Relaxed structures from a DFT study of Co at the coincidence interface of Cu(111) with O-terminated α-quartz SiO2(0001)

They can include metastable forms and reference structures, such as a clean host or a free molecule. Learned potentials proposed many of the starting structures, and made any amorphous part.

A slab (CoCu86O36Si15, net moment 4.9 μB), relaxed in r2SCAN with the first 21 atoms held:
138
Lattice="7.585 4.3792 0 -7.585 4.3792 0 0 0 38.24" pbc="T T F"
Si -5.202 5.273 15.037
Si -0.145 5.273 15.037
Si 4.911 5.273 15.037
O -5.682 3.957 15.834
O -0.626 3.957 15.834
O 4.431 3.957 15.834
O -2.486 2.061 16.173
O 2.571 2.061 16.173
O 0.042 6.44 16.173
Cu -2.304 3.803 17.198
Cu 2.752 3.803 17.198
Cu 0.224 8.182 17.198
Cu -1.096 1.52 17.548
Cu -3.625 5.899 17.548
Cu 1.432 5.899 17.548
Cu 1.357 1.556 17.64
Cu -4.838 3.718 17.564
Cu 0.218 3.717 17.564
Cu 5.275 3.717 17.564
Cu -1.172 5.935 17.64
Cu 3.885 5.936 17.64
O -0.264 0.732 6.504
O 1.656 6.281 6.563
O -2.535 3.96 7.038
Co -0.844 7.903 7.031
O -2.093 6.667 7.087
O 1.085 7.301 7.637
Si -0.37 1.709 7.829
O -0.631 3.259 7.757
Si -2.551 5.305 7.914
Si 2.025 5.995 8.131
O -4.063 5.447 8.522
O 6.026 5.129 8.582
O 3.529 6.02 8.621
O 0.946 1.456 8.749
O 1.178 4.962 8.98
O -1.576 5.415 9.212
Si -5.305 5.457 9.539
Si 4.768 5.468 9.547
Si -0.159 5.174 9.894
O -5.578 4.014 10.29
O 4.355 4.099 10.29
O -2.422 2.245 10.594
O 2.566 2.165 10.709
O 0.148 6.541 10.721
O -0.276 3.884 10.838
Si 3.501 3.272 11.397
Si 1.074 7.664 11.409
Si -1.547 3.203 11.558
O -2.538 4.343 12.126
O -7.492 4.355 12.126
O 2.561 4.344 12.159
O -3.09 6.92 12.457
O 2.012 6.931 12.512
O -0.882 2.367 12.755
Si -2.668 5.544 13.201
Si 2.411 5.538 13.23
Si -0.173 1.042 13.312
O -1.247 5.755 13.948
O 3.845 5.776 13.941
O 1.247 1.387 13.995
O -3.786 5.095 14.283
O 1.294 5.09 14.313
O 6.36 4.869 14.412
Cu 0.137 0.809 19.529
Cu -1.118 3.027 19.549
Cu -2.39 5.189 19.532
Cu 2.665 5.188 19.531
Cu 1.409 7.406 19.549
Cu -3.619 3.044 19.563
Cu 1.436 3.045 19.562
Cu 3.939 3.026 19.55
Cu -4.899 5.2 19.615
Cu 0.159 5.199 19.615
Cu 5.214 5.198 19.613
Cu -1.091 7.425 19.562
Cu -2.374 2.297 21.626
Cu 0.151 2.291 21.619
Cu 2.68 2.298 21.627
Cu -6.18 4.483 21.627
Cu -3.632 4.485 21.647
Cu -1.121 4.483 21.629
Cu 3.934 4.481 21.63
Cu 6.479 4.486 21.65
Cu -2.374 6.672 21.62
Cu 0.152 6.678 21.627
Cu 2.68 6.669 21.616
Cu 1.424 4.483 21.651
Cu -1.111 1.57 23.703
Cu 1.417 1.566 23.692
Cu -4.905 3.755 23.682
Cu -2.369 3.753 23.699
Cu 0.152 3.754 23.695
Cu 2.685 3.75 23.708
Cu 5.209 3.755 23.695
Cu -3.638 5.949 23.695
Cu -1.106 5.946 23.696
Cu 1.418 5.948 23.696
Cu 3.948 5.942 23.688
Cu 0.156 8.134 23.702
Cu -3.636 3.025 25.741
Cu 0.154 0.838 25.766
Cu -1.109 3.028 25.773
Cu 1.418 3.023 25.765
Cu 3.95 3.024 25.771
Cu -4.903 5.216 25.753
Cu -2.369 5.217 25.755
Cu 0.157 5.216 25.768
Cu 2.686 5.214 25.756
Cu 5.21 5.215 25.769
Cu -1.107 7.407 25.765
Cu 1.419 7.407 25.758
Cu -2.375 2.303 27.828
Cu 0.162 2.299 27.831
Cu 2.689 2.299 27.831
Cu -6.162 4.49 27.82
Cu -3.63 4.485 27.799
Cu -1.105 4.49 27.831
Cu 1.429 4.487 27.822
Cu 3.95 4.486 27.831
Cu 6.482 4.486 27.83
Cu -2.364 6.673 27.821
Cu 0.16 6.676 27.832
Cu 2.692 6.678 27.801
Cu -4.926 3.775 29.825
Cu -1.089 1.56 29.866
Cu 1.429 1.578 29.888
Cu -2.342 3.747 29.882
Cu 0.164 3.75 29.867
Cu 2.687 3.774 29.899
Cu 5.225 3.756 29.867
Cu -1.12 5.939 29.899
Cu 1.396 5.927 29.868
Cu 3.975 5.927 29.877
Cu -3.628 5.985 29.865
Cu 0.153 8.128 29.886
Cu -3.679 4.466 31.716
Cu 2.701 6.737 31.716

A slab (Cu87O36Si15), relaxed in r2SCAN with the first 21 atoms held:
138
Lattice="7.585 4.3792 0 -7.585 4.3792 0 0 0 38.24" pbc="T T F"
Si -5.202 5.273 15.037
Si -0.145 5.273 15.037
Si 4.911 5.273 15.037
O -5.682 3.957 15.834
O -0.626 3.957 15.834
O 4.431 3.957 15.834
O -2.486 2.061 16.173
O 2.571 2.061 16.173
O 0.042 6.44 16.173
Cu -2.304 3.803 17.198
Cu 2.752 3.803 17.198
Cu 0.224 8.182 17.198
Cu -1.096 1.52 17.548
Cu -3.625 5.899 17.548
Cu 1.432 5.899 17.548
Cu 1.357 1.556 17.64
Cu -4.838 3.718 17.564
Cu 0.218 3.717 17.564
Cu 5.275 3.717 17.564
Cu -1.172 5.935 17.64
Cu 3.885 5.936 17.64
O -0.265 0.978 6.353
O -2.746 5.316 6.364
O 2.03 6.097 6.497
O 1.951 7.334 7.439
O -0.624 3.096 7.829
Si -0.175 1.416 7.851
Si -2.488 4.938 7.856
O -1.996 3.271 7.955
Si 2.344 5.881 8.087
O 1.288 1.47 8.551
O 3.813 5.598 8.591
O -1.296 5.717 8.65
O -3.78 4.931 8.848
O -1.184 0.712 8.925
O 1.298 5.136 9.03
Si -5.165 5.319 9.562
Si -0.162 5.348 9.717
Si 4.994 5.304 9.66
O -5.679 3.973 10.328
O -0.523 3.989 10.511
O 4.587 3.963 10.459
O 2.674 2.113 10.661
O -2.485 2.159 10.71
O -0.02 6.565 10.77
Si 3.546 3.219 11.437
Si 0.976 7.638 11.436
Si -1.563 3.234 11.48
O 2.558 4.313 12.12
O -2.545 4.325 12.158
O -7.536 4.357 12.169
O 1.928 6.876 12.512
O -0.683 2.496 12.622
O -3.178 6.876 12.605
Si 2.393 5.495 13.21
Si -0.144 1.129 13.273
Si -2.679 5.495 13.257
O 3.818 5.746 13.946
O 1.287 1.407 13.975
O -1.25 5.754 13.966
O 1.289 5.046 14.316
O -3.759 5.01 14.365
O 6.364 5.007 14.376
Cu 0.138 0.811 19.531
Cu -1.117 3.029 19.549
Cu -2.39 5.19 19.532
Cu 2.666 5.189 19.531
Cu 1.41 7.407 19.549
Cu -3.618 3.046 19.562
Cu 1.437 3.046 19.562
Cu 3.941 3.027 19.551
Cu -4.898 5.202 19.614
Cu 0.16 5.2 19.615
Cu 5.214 5.2 19.614
Cu -1.09 7.426 19.563
Cu -2.374 2.3 21.628
Cu 0.152 2.294 21.619
Cu 2.682 2.301 21.628
Cu -6.178 4.486 21.626
Cu -3.632 4.487 21.645
Cu -1.12 4.486 21.631
Cu 3.935 4.484 21.632
Cu -2.373 6.674 21.619
Cu 0.154 6.68 21.627
Cu 2.682 6.673 21.614
Cu 1.426 4.485 21.651
Cu 6.48 4.489 21.65
Cu -1.11 1.574 23.703
Cu 1.42 1.57 23.691
Cu -4.902 3.758 23.684
Cu -2.369 3.759 23.7
Cu 0.154 3.759 23.693
Cu 2.687 3.755 23.711
Cu 5.211 3.758 23.694
Cu -1.105 5.95 23.698
Cu 3.949 5.947 23.691
Cu -3.634 5.952 23.693
Cu 1.422 5.952 23.694
Cu 0.159 8.137 23.701
Cu -3.633 3.03 25.749
Cu -4.898 5.223 25.75
Cu 0.156 0.844 25.762
Cu -1.107 3.035 25.77
Cu 1.419 3.027 25.764
Cu 3.953 3.028 25.77
Cu -2.367 5.224 25.762
Cu 0.162 5.221 25.766
Cu 2.687 5.218 25.763
Cu 5.21 5.221 25.766
Cu -1.104 7.414 25.765
Cu 1.422 7.41 25.755
Cu -2.364 2.304 27.834
Cu 0.159 2.306 27.828
Cu 2.691 2.306 27.833
Cu -6.159 4.496 27.806
Cu -3.627 4.495 27.805
Cu -1.099 4.498 27.827
Cu 1.43 4.489 27.828
Cu 3.954 4.49 27.828
Cu 6.482 4.498 27.827
Cu -2.36 6.684 27.827
Cu 0.162 6.684 27.834
Cu 2.693 6.682 27.807
Cu -4.894 3.766 29.805
Cu -1.081 1.563 29.904
Cu 1.418 1.616 29.88
Cu -2.328 3.751 29.881
Cu 0.162 3.765 29.872
Cu 2.691 3.789 29.905
Cu 5.219 3.764 29.872
Cu -1.123 5.942 29.903
Cu 1.398 5.929 29.88
Cu 3.985 5.927 29.881
Cu -3.623 5.995 29.877
Cu 0.126 8.131 29.883
Cu -6.109 4.479 31.745
Cu -3.669 4.478 31.745
Cu 2.697 6.741 31.744

A slab (CoCu86O36Si15, net moment 1.8 μB), relaxed in r2SCAN with the first 21 atoms held:
138
Lattice="7.585 4.3792 0 -7.585 4.3792 0 0 0 38.24" pbc="T T F"
Si -5.202 5.273 15.037
Si -0.145 5.273 15.037
Si 4.911 5.273 15.037
O -5.682 3.957 15.834
O -0.626 3.957 15.834
O 4.431 3.957 15.834
O -2.486 2.061 16.173
O 2.571 2.061 16.173
O 0.042 6.44 16.173
Cu -2.304 3.803 17.198
Cu 2.752 3.803 17.198
Cu 0.224 8.182 17.198
Cu -1.096 1.52 17.548
Cu -3.625 5.899 17.548
Cu 1.432 5.899 17.548
Cu 1.357 1.556 17.64
Cu -4.838 3.718 17.564
Cu 0.218 3.717 17.564
Cu 5.275 3.717 17.564
Cu -1.172 5.935 17.64
Cu 3.885 5.936 17.64
O -0.53 1.844 6.502
O -3.058 6.226 6.5
O 2.001 6.227 6.501
O -0.76 3.02 7.581
O 4.296 3.025 7.576
O 1.772 7.407 7.575
Si -0.223 1.562 8.065
Si -2.751 5.948 8.064
Si 2.307 5.951 8.065
O 1.269 1.395 8.598
O -1.259 5.782 8.595
O 3.799 5.782 8.598
O -3.755 5.07 8.97
O 1.301 5.075 8.971
O 6.357 5.063 8.97
Si -5.203 5.303 9.662
Si -0.148 5.308 9.661
Si 4.91 5.303 9.662
O -5.659 3.914 10.356
O -0.606 3.919 10.353
O 4.448 3.916 10.353
O -2.512 2.095 10.772
O 2.538 2.096 10.772
O 0.009 6.48 10.771
Si -1.567 3.214 11.452
Si 3.486 3.212 11.453
Si 0.959 7.593 11.453
O -2.507 4.335 12.132
O 2.549 4.335 12.133
O 0.023 8.719 12.132
O -0.62 2.505 12.554
O -3.151 6.88 12.553
O 1.902 6.879 12.556
Si -0.139 1.125 13.242
Si -2.667 5.502 13.242
Si 2.389 5.502 13.243
O -1.239 5.758 13.949
O 3.817 5.76 13.95
O 1.289 1.381 13.95
O -3.767 5.027 14.327
O 1.29 5.025 14.328
O 6.345 5.028 14.325
Cu 0.137 0.808 19.529
Cu -2.391 5.188 19.53
Cu 2.665 5.187 19.529
Cu -3.619 3.044 19.563
Cu -1.119 3.027 19.55
Cu 1.436 3.044 19.562
Cu 3.939 3.025 19.551
Cu -4.9 5.199 19.615
Cu 0.158 5.199 19.615
Cu 5.213 5.198 19.614
Cu -1.092 7.424 19.563
Cu 1.409 7.405 19.55
Cu -2.376 2.297 21.628
Cu 0.151 2.29 21.619
Cu 2.68 2.297 21.628
Cu -6.181 4.482 21.628
Cu -3.633 4.484 21.646
Cu -1.122 4.482 21.631
Cu 1.424 4.482 21.65
Cu 3.933 4.481 21.631
Cu 6.479 4.485 21.649
Cu -2.375 6.67 21.619
Cu 0.152 6.676 21.628
Cu 2.68 6.669 21.616
Cu -1.113 1.569 23.702
Cu 1.417 1.565 23.692
Cu 2.684 3.749 23.709
Cu -4.905 3.753 23.684
Cu -2.371 3.754 23.702
Cu 0.152 3.754 23.692
Cu 5.209 3.753 23.692
Cu -3.636 5.948 23.695
Cu -1.107 5.945 23.698
Cu 1.418 5.946 23.695
Cu 3.947 5.942 23.692
Cu 0.155 8.132 23.702
Cu -3.636 3.024 25.748
Cu -4.901 5.218 25.749
Cu 0.152 0.839 25.762
Cu -1.11 3.029 25.771
Cu 1.417 3.023 25.765
Cu 3.95 3.023 25.771
Cu -2.369 5.218 25.763
Cu 0.158 5.215 25.767
Cu 2.684 5.212 25.762
Cu 5.208 5.215 25.767
Cu -1.108 7.407 25.765
Cu 1.418 7.404 25.754
Cu -2.371 2.298 27.838
Cu 0.154 2.298 27.828
Cu 2.686 2.296 27.837
Cu -6.161 4.488 27.808
Cu -3.634 4.486 27.806
Cu -1.103 4.492 27.828
Cu 1.426 4.482 27.827
Cu 3.949 4.482 27.828
Cu 6.477 4.491 27.826
Cu -2.363 6.677 27.827
Cu 0.161 6.678 27.837
Cu 2.689 6.677 27.808
Co -4.9 3.759 29.826
Cu -1.088 1.557 29.903
Cu 1.412 1.601 29.885
Cu -2.34 3.747 29.886
Cu 0.157 3.757 29.867
Cu 2.686 3.778 29.904
Cu 5.214 3.757 29.867
Cu -1.124 5.936 29.902
Cu 1.399 5.924 29.884
Cu 3.974 5.921 29.883
Cu -3.626 5.98 29.88
Cu 0.125 8.127 29.884
Cu -6.12 4.465 31.761
Cu -3.679 4.472 31.761
Cu 2.693 6.731 31.76

A slab (CoCu87O36Si15, net moment 2.9 μB), relaxed in r2SCAN with the first 21 atoms held:
139
Lattice="7.585 4.3792 0 -7.585 4.3792 0 0 0 38.24" pbc="T T F"
Si -5.202 5.273 15.037
Si -0.145 5.273 15.037
Si 4.911 5.273 15.037
O -5.682 3.957 15.834
O -0.626 3.957 15.834
O 4.431 3.957 15.834
O -2.486 2.061 16.173
O 2.571 2.061 16.173
O 0.042 6.44 16.173
Cu -2.304 3.803 17.198
Cu 2.752 3.803 17.198
Cu 0.224 8.182 17.198
Cu -1.096 1.52 17.548
Cu -3.625 5.899 17.548
Cu 1.432 5.899 17.548
Cu 1.357 1.556 17.64
Cu -4.838 3.718 17.564
Cu 0.218 3.717 17.564
Cu 5.275 3.717 17.564
Cu -1.172 5.935 17.64
Cu 3.885 5.936 17.64
O 2.289 5.074 6.577
O 1.65 3.84 6.682
O -3.801 5.319 6.749
O 0.959 1.199 6.753
Co 2.494 2.242 6.851
O 1.337 7.51 7.839
O 3.78 2.946 7.955
Si -7.096 4.644 8.002
Si 2.162 6.052 8.004
Si -3.042 5.867 8.106
O 6.406 4.779 8.396
O -1.434 5.864 8.415
O 3.731 5.961 8.516
O 1.169 5.185 8.926
O 1.172 0.973 9.282
O -3.66 4.987 9.334
Si 5.061 5.284 9.302
Si -0.284 5.531 9.549
Si -5.055 5.181 10.124
O -2.113 2.095 10.346
O 4.55 4.051 10.266
O -0.649 4.237 10.413
O -0.036 6.812 10.518
O 2.637 2.184 10.933
O -5.295 3.827 10.964
Si -1.512 3.234 11.32
Si 3.691 3.301 11.425
Si 0.928 7.573 11.573
O -2.565 4.181 12.14
O 2.761 4.355 12.215
O 0.001 8.74 12.166
O -2.895 6.864 12.419
O -0.585 2.528 12.456
O 1.512 6.622 12.726
Si -0.144 1.181 13.222
Si -2.634 5.444 13.162
Si 2.36 5.413 13.352
O -1.203 5.668 13.897
O 1.257 1.404 13.991
O 3.757 5.84 14.047
O -3.787 5.106 14.258
O 6.318 5.085 14.288
O 1.334 4.856 14.477
Cu 0.137 0.809 19.53
Cu -2.39 5.189 19.532
Cu 2.666 5.188 19.53
Cu 1.41 7.406 19.549
Cu -3.618 3.046 19.562
Cu -1.117 3.028 19.551
Cu 1.436 3.045 19.562
Cu 3.94 3.026 19.55
Cu -4.899 5.201 19.614
Cu 0.16 5.199 19.615
Cu 5.213 5.199 19.614
Cu -1.091 7.425 19.563
Cu -2.374 2.298 21.628
Cu 0.152 2.292 21.62
Cu 2.682 2.3 21.628
Cu -6.178 4.484 21.626
Cu -3.632 4.486 21.646
Cu -1.12 4.484 21.631
Cu 3.935 4.482 21.632
Cu 6.48 4.487 21.65
Cu -2.373 6.672 21.619
Cu 0.153 6.678 21.627
Cu 2.682 6.671 21.614
Cu 1.426 4.483 21.651
Cu -1.11 1.572 23.704
Cu 1.419 1.567 23.691
Cu -4.902 3.756 23.684
Cu -2.369 3.757 23.701
Cu 0.154 3.756 23.693
Cu 2.687 3.752 23.711
Cu 5.211 3.756 23.693
Cu -3.635 5.95 23.694
Cu -1.106 5.948 23.699
Cu 1.421 5.949 23.694
Cu 3.948 5.945 23.691
Cu 0.158 8.135 23.701
Cu -3.634 3.027 25.749
Cu -4.899 5.22 25.75
Cu 0.155 0.841 25.762
Cu -1.108 3.032 25.77
Cu 1.419 3.025 25.764
Cu 3.953 3.025 25.77
Cu -2.367 5.221 25.763
Cu 0.162 5.218 25.766
Cu 2.686 5.216 25.763
Cu 5.21 5.218 25.766
Cu -1.105 7.411 25.765
Cu 1.421 7.407 25.755
Cu -2.365 2.301 27.834
Cu 0.158 2.303 27.828
Cu 2.69 2.303 27.833
Cu -6.16 4.493 27.807
Cu -3.628 4.492 27.805
Cu -1.099 4.495 27.827
Cu 1.429 4.486 27.828
Cu 3.954 4.487 27.829
Cu 6.481 4.494 27.828
Cu -2.36 6.681 27.827
Cu 0.162 6.681 27.834
Cu 2.692 6.679 27.807
Cu -4.894 3.763 29.805
Cu -1.081 1.56 29.904
Cu 1.417 1.613 29.88
Cu -2.328 3.747 29.881
Cu 0.161 3.762 29.872
Cu 2.69 3.786 29.905
Cu 5.219 3.761 29.872
Cu -1.123 5.939 29.904
Cu 1.397 5.926 29.88
Cu 3.985 5.923 29.881
Cu -3.624 5.992 29.878
Cu 0.125 8.128 29.884
Cu -6.109 4.476 31.745
Cu -3.669 4.474 31.745
Cu 2.696 6.737 31.744

A slab (Cu87O36Si15), relaxed in r2SCAN with the first 21 atoms held:
138
Lattice="7.585 4.3792 0 -7.585 4.3792 0 0 0 38.24" pbc="T T F"
Si -5.202 5.273 15.037
Si -0.145 5.273 15.037
Si 4.911 5.273 15.037
O -5.682 3.957 15.834
O -0.626 3.957 15.834
O 4.431 3.957 15.834
O -2.486 2.061 16.173
O 2.571 2.061 16.173
O 0.042 6.44 16.173
Cu -2.304 3.803 17.198
Cu 2.752 3.803 17.198
Cu 0.224 8.182 17.198
Cu -1.096 1.52 17.548
Cu -3.625 5.899 17.548
Cu 1.432 5.899 17.548
Cu 1.357 1.556 17.64
Cu -4.838 3.718 17.564
Cu 0.218 3.717 17.564
Cu 5.275 3.717 17.564
Cu -1.172 5.935 17.64
Cu 3.885 5.936 17.64
O 2.383 4.536 6.287
O 0.007 0.361 6.388
O -2.941 5.835 6.449
O 2.172 5.809 6.436
O 4.505 2.836 7.215
Si 0.215 0.182 7.925
Si -2.72 5.871 8.06
Si 2.158 6.21 8.13
O 1.244 7.55 8.148
O 3.728 6.026 8.562
O 6.3 4.75 8.702
O -1.257 5.71 8.664
O 1.135 1.247 8.776
O 1.312 5.091 8.935
O -3.791 5.173 9.019
Si 4.963 5.317 9.44
Si -0.082 5.344 9.716
Si -5.227 5.356 9.771
O 4.359 4.02 10.232
O -2.269 2.091 10.54
O -0.458 4 10.497
O -5.468 4.003 10.635
O 0.095 6.581 10.741
O 2.485 2.229 10.775
Si -1.511 3.206 11.419
Si 3.514 3.292 11.402
Si 1.006 7.644 11.542
O -2.526 4.287 12.092
O 2.609 4.386 12.172
O -0.004 8.739 12.155
O -3.08 6.879 12.428
O -0.682 2.5 12.615
O 1.828 6.886 12.702
Si -2.662 5.494 13.17
Si -0.157 1.132 13.271
Si 2.388 5.505 13.302
O -1.234 5.722 13.92
O 1.267 1.392 13.982
O 3.822 5.799 13.979
O -3.783 5.08 14.272
O 1.313 4.98 14.39
O 6.35 4.999 14.363
Cu 0.137 0.809 19.53
Cu -2.39 5.189 19.532
Cu 2.666 5.188 19.53
Cu 1.41 7.406 19.549
Cu -3.618 3.045 19.562
Cu -1.117 3.028 19.55
Cu 1.436 3.045 19.562
Cu 3.94 3.026 19.551
Cu -4.899 5.201 19.614
Cu 0.159 5.199 19.615
Cu 5.214 5.198 19.614
Cu -1.091 7.425 19.563
Cu -2.374 2.298 21.628
Cu 0.152 2.292 21.619
Cu 2.682 2.299 21.628
Cu -6.178 4.483 21.626
Cu -3.632 4.485 21.645
Cu -1.12 4.484 21.631
Cu 3.935 4.482 21.632
Cu 6.48 4.487 21.65
Cu -2.373 6.672 21.619
Cu 0.153 6.677 21.627
Cu 2.682 6.671 21.614
Cu 1.426 4.483 21.651
Cu -1.11 1.571 23.703
Cu 1.42 1.567 23.691
Cu -4.902 3.756 23.684
Cu -2.369 3.756 23.7
Cu 0.154 3.756 23.693
Cu 2.687 3.752 23.711
Cu 5.211 3.755 23.693
Cu -3.635 5.949 23.693
Cu -1.105 5.947 23.699
Cu 1.421 5.949 23.694
Cu 3.948 5.945 23.691
Cu 0.158 8.134 23.701
Cu -3.634 3.027 25.749
Cu -4.899 5.22 25.75
Cu 0.155 0.841 25.762
Cu -1.108 3.032 25.769
Cu 1.419 3.024 25.764
Cu 3.953 3.025 25.77
Cu -2.367 5.22 25.762
Cu 0.162 5.218 25.766
Cu 2.686 5.215 25.763
Cu 5.21 5.217 25.766
Cu -1.105 7.411 25.765
Cu 1.422 7.406 25.754
Cu -2.365 2.3 27.834
Cu 0.158 2.302 27.828
Cu 2.69 2.303 27.833
Cu -6.16 4.492 27.806
Cu -3.627 4.491 27.805
Cu -1.099 4.495 27.827
Cu 1.429 4.486 27.827
Cu 3.954 4.486 27.828
Cu 6.481 4.494 27.827
Cu -2.36 6.68 27.827
Cu 0.162 6.68 27.834
Cu 2.692 6.678 27.807
Cu -4.894 3.762 29.804
Cu -1.081 1.56 29.904
Cu 1.417 1.613 29.88
Cu -2.328 3.747 29.881
Cu 0.161 3.761 29.872
Cu 2.69 3.785 29.905
Cu 5.219 3.76 29.872
Cu -1.123 5.938 29.903
Cu 1.397 5.926 29.88
Cu 3.985 5.923 29.881
Cu -3.624 5.991 29.877
Cu 0.125 8.127 29.884
Cu -6.109 4.475 31.745
Cu -3.669 4.473 31.745
Cu 2.696 6.737 31.744

A slab (CoCu87O36Si15, net moment 2.1 μB), relaxed in r2SCAN with the first 21 atoms held:
139
Lattice="7.585 4.3792 0 -7.585 4.3792 0 0 0 38.24" pbc="T T F"
Si -5.202 5.273 15.037
Si -0.145 5.273 15.037
Si 4.911 5.273 15.037
O -5.682 3.957 15.834
O -0.626 3.957 15.834
O 4.431 3.957 15.834
O -2.486 2.061 16.173
O 2.571 2.061 16.173
O 0.042 6.44 16.173
Cu -2.304 3.803 17.198
Cu 2.752 3.803 17.198
Cu 0.224 8.182 17.198
Cu -1.096 1.52 17.548
Cu -3.625 5.899 17.548
Cu 1.432 5.899 17.548
Cu 1.357 1.556 17.64
Cu -4.838 3.718 17.564
Cu 0.218 3.717 17.564
Cu 5.275 3.717 17.564
Cu -1.172 5.935 17.64
Cu 3.885 5.936 17.64
O -0.528 1.848 6.503
O -3.057 6.225 6.502
O 2.001 6.224 6.502
O -0.758 3.025 7.581
O 4.299 3.024 7.579
O 1.772 7.403 7.577
Si -0.221 1.568 8.067
Si -2.749 5.947 8.067
Si 2.308 5.947 8.066
O 1.271 1.401 8.598
O -1.257 5.78 8.598
O 3.8 5.78 8.598
O -3.754 5.07 8.973
O 1.302 5.071 8.973
O 6.359 5.07 8.973
Si -5.202 5.305 9.663
Si -0.146 5.305 9.663
Si 4.911 5.305 9.664
O -5.661 3.917 10.355
O -0.604 3.917 10.356
O 4.453 3.916 10.356
O -2.516 2.097 10.774
O 2.54 2.098 10.773
O 0.012 6.477 10.773
Si -1.569 3.215 11.454
Si 3.488 3.215 11.454
Si 0.959 7.594 11.454
O -2.507 4.339 12.132
O 2.55 4.339 12.132
O 0.021 8.718 12.132
O -0.623 2.504 12.557
O -3.152 6.883 12.557
O 1.904 6.883 12.557
Si -0.14 1.124 13.243
Si -2.668 5.504 13.243
Si 2.389 5.504 13.243
O 1.289 1.38 13.95
O -1.239 5.76 13.95
O 3.817 5.76 13.95
O -3.767 5.027 14.327
O 1.29 5.026 14.327
O 6.346 5.026 14.327
Cu 0.136 0.808 19.529
Cu -2.392 5.188 19.531
Cu 2.664 5.187 19.529
Cu 1.408 7.406 19.549
Cu -3.621 3.044 19.564
Cu -1.12 3.026 19.551
Cu 1.434 3.044 19.562
Cu 3.938 3.025 19.552
Cu -4.901 5.199 19.616
Cu 0.156 5.198 19.616
Cu 5.211 5.198 19.614
Cu -1.094 7.424 19.564
Cu -2.379 2.296 21.629
Cu 0.148 2.289 21.62
Cu 2.677 2.297 21.629
Cu -6.183 4.481 21.628
Cu -3.635 4.484 21.646
Cu -1.126 4.481 21.631
Cu 1.421 4.481 21.649
Cu 3.929 4.481 21.633
Cu 6.476 4.485 21.648
Cu -2.379 6.669 21.62
Cu 0.149 6.676 21.625
Cu 2.676 6.669 21.616
Cu -1.117 1.568 23.704
Cu 1.413 1.563 23.694
Cu 2.679 3.749 23.712
Cu -4.907 3.754 23.684
Cu -2.376 3.752 23.705
Cu 0.149 3.752 23.691
Cu 5.204 3.754 23.692
Cu -3.642 5.947 23.698
Cu -1.11 5.945 23.693
Cu 1.414 5.945 23.694
Cu 3.941 5.943 23.694
Cu 0.15 8.132 23.701
Cu 1.414 7.404 25.749
Cu 0.146 0.837 25.764
Cu -3.643 3.024 25.756
Cu -1.114 3.026 25.772
Cu 1.409 3.018 25.767
Cu 3.943 3.025 25.772
Cu -4.907 5.215 25.757
Cu -2.372 5.219 25.756
Cu 0.151 5.211 25.763
Cu 2.677 5.211 25.764
Cu 5.198 5.215 25.769
Cu -1.118 7.407 25.761
Cu -2.375 2.299 27.835
Cu 0.149 2.299 27.843
Cu 2.682 2.297 27.834
Cu -6.171 4.486 27.812
Cu -3.627 4.493 27.8
Cu -1.111 4.488 27.832
Cu 1.417 4.475 27.824
Cu 3.945 4.482 27.843
Cu 6.464 4.492 27.823
Cu -2.373 6.677 27.831
Cu 0.15 6.675 27.817
Cu 2.679 6.674 27.813
Cu -4.89 3.767 29.805
Cu -1.101 1.568 29.905
Cu 1.409 1.609 29.892
Cu -2.353 3.734 29.895
Cu 5.211 3.749 29.904
Cu 0.145 3.763 29.904
Cu 2.686 3.768 29.906
Cu -1.165 5.916 29.906
Cu 1.406 5.898 29.855
Cu 3.977 5.92 29.893
Cu -3.649 5.98 29.889
Cu 0.104 8.154 29.855
Cu -6.152 4.449 31.779
Cu -3.7 4.461 31.765
Co 0.18 6.694 31.786
Cu 2.656 6.717 31.778
